Relaxed crystal structures

HgTiI3 (P-6c2), relaxed in r2SCAN+rVV10:
{"group": "P-6c2", "cell": {"a": 8.527, "c": 6.507}, "sites": [["Hg", "2a", 0, 0, 0], ["Ti", "2c", "1/3", "2/3", 0], ["I", "6k", 0.0576, 0.4084, 0.25]]}

NeMoI3 (P-6), relaxed in r2SCAN+rVV10:
{"group": "P-6", "cell": {"a": 7.881, "c": 6.576}, "sites": [["Ne", "2g", 0, 0, 0.1939], ["Mo", "2h", "1/3", "2/3", 0.2261], ["I", "3j", 0.0092, 0.4089, 0], ["I", "3k", 0.0812, 0.7116, 0.5]]}

NeWI3 (P-6), relaxed in r2SCAN+rVV10:
{"group": "P-6", "cell": {"a": 7.973, "c": 6.381}, "sites": [["Ne", "2g", 0, 0, 0.1985], ["W", "2h", "1/3", "2/3", 0.2131], ["I", "3j", 0.0032, 0.4048, 0], ["I", "3k", 0.0905, 0.7161, 0.5]]}

WOI3 (P42/mnm), relaxed in r2SCAN+rVV10:
{"group": "P4_2/mnm", "cell": {"a": 12.45, "c": 3.778}, "sites": [["W", "4f", 0.0878, 0.0878, 0], ["O", "4g", 0.5853, 0.4147, 0], ["I", "4g", 0.1265, 0.8735, 0], ["I", "8i", 0.309, 0.0991, 0]]}

MoKrI3 (P-6m2), relaxed in r2SCAN+rVV10:
{"group": "P-6m2", "cell": {"a": 8.181, "c": 6.543}, "sites": [["Kr", "1e", "2/3", "1/3", 0], ["Kr", "1d", "1/3", "2/3", 0.5], ["Mo", "2g", 0, 0, 0.2375], ["I", "3j", 0.1624, 0.8376, 0], ["I", "3k", 0.8428, 0.1572, 0.5]]}

MoOI3 (P42/mnm), relaxed in r2SCAN+rVV10:
{"group": "P4_2/mnm", "cell": {"a": 12.457, "c": 3.756}, "sites": [["Mo", "4f", 0.0884, 0.0884, 0], ["O", "4g", 0.4136, 0.5864, 0], ["I", "4g", 0.1257, 0.8743, 0], ["I", "8i", 0.0997, 0.311, 0]]}

MoKrI3 (P63/mmc), relaxed in r2SCAN+rVV10:
{"group": "P6_3/mmc", "cell": {"a": 8.172, "c": 6.561}, "sites": [["Kr", "2d", "1/3", "2/3", 0.75], ["Mo", "2a", 0, 0, 0], ["I", "6h", 0.1599, 0.3198, 0.25]]}

MoKrI3 (P63/mmc), relaxed in HSE06+D3:
{"group": "P6_3/mmc", "cell": {"a": 8.071, "c": 6.514}, "sites": [["Kr", "2d", "1/3", "2/3", 0.75], ["Mo", "2a", 0, 0, 0], ["I", "6h", 0.1607, 0.3214, 0.25]]}

MoKrI3 (Pmma), relaxed in r2SCAN+rVV10:
{"group": "Pmma", "cell": {"a": 6.555, "b": 8.138, "c": 7.122}, "sites": [["Mo", "2a", 0, 0, 0], ["I", "2e", 0.25, 0, 0.3179], ["I", "4k", 0.25, 0.2412, 0.8415], ["Kr", "2f", 0.25, 0.5, 0.3449]]}

MoKrI3 (P-31m), relaxed in r2SCAN+rVV10:
{"group": "P-31m", "cell": {"a": 6.97, "c": 10.093}, "sites": [["Mo", "2c", "1/3", "2/3", 0], ["Kr", "2d", "1/3", "2/3", 0.5], ["I", "6k", 0.3452, 0, 0.1616]]}
